Relaxed structures: R-3m NaScO2(10-14) on I4/mmm Ca4P2O(001)

2 cells of NaScO2(10-14) on 2 of Ca4P2O(001), with [20-2-1] along [1-10]; the film is strained by +0.5% and −2.1% in the plane and +0.7% along its normal. The learned potential PET-MAD placed the film on the substrate, for up to three pairs of terminations. DFT then relaxed up to 6 Å on each side of the interface, with the rest of the substrate held and the rest of the film rigid, and the same atoms of each slab alone.

The interface (24 Ca, 16 Na, 38 O, 12 P and 16 Sc atoms), relaxed in r2SCAN+rVV10:
106
Lattice="4.4829 4.4829 0 -4.4829 4.4829 0 0 0 51.84" pbc="T T F"
Ca 0.003 0.005 6.553
Ca 0.003 4.488 6.553
P 2.236 2.239 7.002
P 2.236 6.722 7.002
O -0.001 4.481 9.023
O 4.482 4.481 9.023
Ca -0.003 2.241 9.066
Ca -2.244 4.482 9.063
Ca 2.239 4.482 9.063
Ca -0.003 6.724 9.066
P -2.241 2.241 11.123
P 2.241 2.241 11.123
Ca 0 0 11.682
Ca 0 4.483 11.682
Ca -2.241 2.241 13.986
Ca 2.241 2.241 13.986
P 0 0 14.545
P 0 4.483 14.545
O -2.241 2.241 16.586
Ca 0 2.241 16.586
O 2.241 2.241 16.586
Ca -2.241 4.483 16.586
Ca 2.241 4.483 16.586
Ca 0 6.724 16.586
P 0 0 18.627
P 0 4.483 18.627
Ca -2.241 2.241 19.186
Ca 2.241 2.241 19.186
Ca 0 0 21.49
Ca 0 4.483 21.49
P -2.241 2.241 22.049
P 2.241 2.241 22.049
Ca -0.01 2.244 24.101
Ca -2.243 4.489 24.101
O 0.001 4.487 24.105
Ca 2.241 4.473 24.096
O 4.48 4.483 24.142
Ca 0.006 6.728 24.097
P -2.235 2.24 26.182
P -2.258 6.703 26.162
Ca 0.001 0.037 26.638
Ca 0.011 4.525 26.608
O -0.135 4.42 28.912
O 0.167 0.238 29.128
Na 2.258 4.59 29.142
Na 0.027 6.815 29.144
Sc 0.085 2.369 29.329
Sc -2.187 4.66 29.33
O 2.099 2.186 29.458
O -2.064 2.505 29.551
O -0.044 2.254 31.405
O -2.308 4.523 31.407
Sc -2.167 2.4 31.534
Na 0.092 4.653 31.548
Sc 0.057 0.138 31.568
Na 2.315 2.4 31.636
O 2.452 4.762 31.711
O 0.196 7.017 31.711
O 0.023 0.105 33.654
O -2.226 2.339 33.715
Na 0.136 2.466 33.831
Na -2.098 4.702 33.83
Sc 2.38 4.718 33.833
Sc 0.15 6.947 33.833
O 2.513 2.59 33.973
O 0.272 4.832 33.973
O 2.313 4.657 35.965
O 0.072 6.898 35.965
Na 0.201 0.289 36.107
Na -2.04 2.531 36.107
Sc 2.443 2.532 36.107
Sc 0.201 4.773 36.107
O 0.329 2.647 36.249
O -1.913 4.889 36.249
O 2.37 2.472 38.241
O 0.128 4.713 38.241
Sc 0.258 2.588 38.383
Sc -1.984 4.83 38.383
Na 2.499 4.829 38.383
Na 0.258 7.07 38.383
O 0.385 0.462 38.525
O -1.856 2.704 38.525
O 0.185 2.529 40.516
O -2.057 4.77 40.516
Sc 0.314 0.403 40.659
Sc -1.927 2.645 40.659
Na 2.556 2.644 40.658
Na 0.314 4.886 40.658
O 2.683 5.002 40.8
O 0.442 7.243 40.8
O 0.251 0.335 42.771
O -1.991 2.577 42.771
Na 0.365 2.695 42.903
Na -1.876 4.936 42.903
Sc 2.64 4.967 42.942
Sc 0.398 7.208 42.942
O 2.738 2.824 43.049
O 0.497 5.066 43.049
O 2.532 4.857 45.037
O 0.291 7.098 45.037
Sc 2.613 2.701 45.074
Sc 0.371 4.942 45.074
Na 0.44 0.522 45.319
Na -1.802 2.764 45.319
O 0.588 2.914 45.28
O -1.653 5.156 45.28

The strained slab of R-3m NaScO2(10-14) alone (16 Na, 32 O and 16 Sc atoms), relaxed in r2SCAN+rVV10:
64
Lattice="4.4829 4.4829 0 -4.4829 4.4829 0 0 0 30.24" pbc="T T F"
Na 2.244 4.578 7.043
Na 0.003 6.82 7.04
O 2.094 2.187 7.071
O -0.147 4.429 7.071
O 0.148 0.241 7.315
Sc 0.063 2.399 7.281
O -2.093 2.482 7.315
Sc -2.178 4.64 7.281
O -0.056 2.279 9.305
O -2.297 4.521 9.305
Sc 0.04 0.134 9.412
Sc -2.202 2.376 9.412
Na 2.317 2.411 9.455
Na 0.075 4.652 9.456
O 2.43 4.765 9.583
O 0.189 7.007 9.583
O 0.002 0.096 11.555
O -2.239 2.338 11.555
Na 0.126 2.461 11.701
Na -2.115 4.702 11.702
Sc 2.373 4.71 11.711
Sc 0.131 6.952 11.711
O 2.499 2.587 11.845
O 0.257 4.828 11.845
O 2.298 4.653 13.837
O 0.057 6.894 13.837
Na 0.187 0.285 13.979
Na -2.055 2.527 13.979
Sc 2.428 2.528 13.979
Sc 0.186 4.769 13.979
O 0.314 2.643 14.121
O -1.928 4.885 14.121
O 2.355 2.468 16.113
O 0.113 4.709 16.113
Sc 0.243 2.584 16.255
Sc -1.999 4.826 16.255
Na 2.485 4.825 16.254
Na 0.243 7.066 16.254
O 0.37 0.458 16.396
O -1.871 2.7 16.396
O 0.17 2.525 18.388
O -2.071 4.766 18.388
Sc 0.299 0.399 18.53
Sc -1.942 2.641 18.53
Na 2.541 2.64 18.53
Na 0.3 4.882 18.53
O 2.668 4.998 18.672
O 0.427 7.239 18.672
O 0.236 0.331 20.643
O -2.006 2.573 20.643
Na 0.35 2.691 20.775
Na -1.891 4.932 20.775
Sc 2.625 4.963 20.813
Sc 0.384 7.204 20.813
O 2.723 2.821 20.921
O 0.482 5.062 20.921
Sc 2.598 2.697 22.946
Sc 0.357 4.938 22.946
O 2.517 4.853 22.909
O 0.276 7.095 22.909
Na 0.425 0.519 23.19
Na -1.817 2.76 23.19
O 0.573 2.91 23.151
O -1.668 5.152 23.151
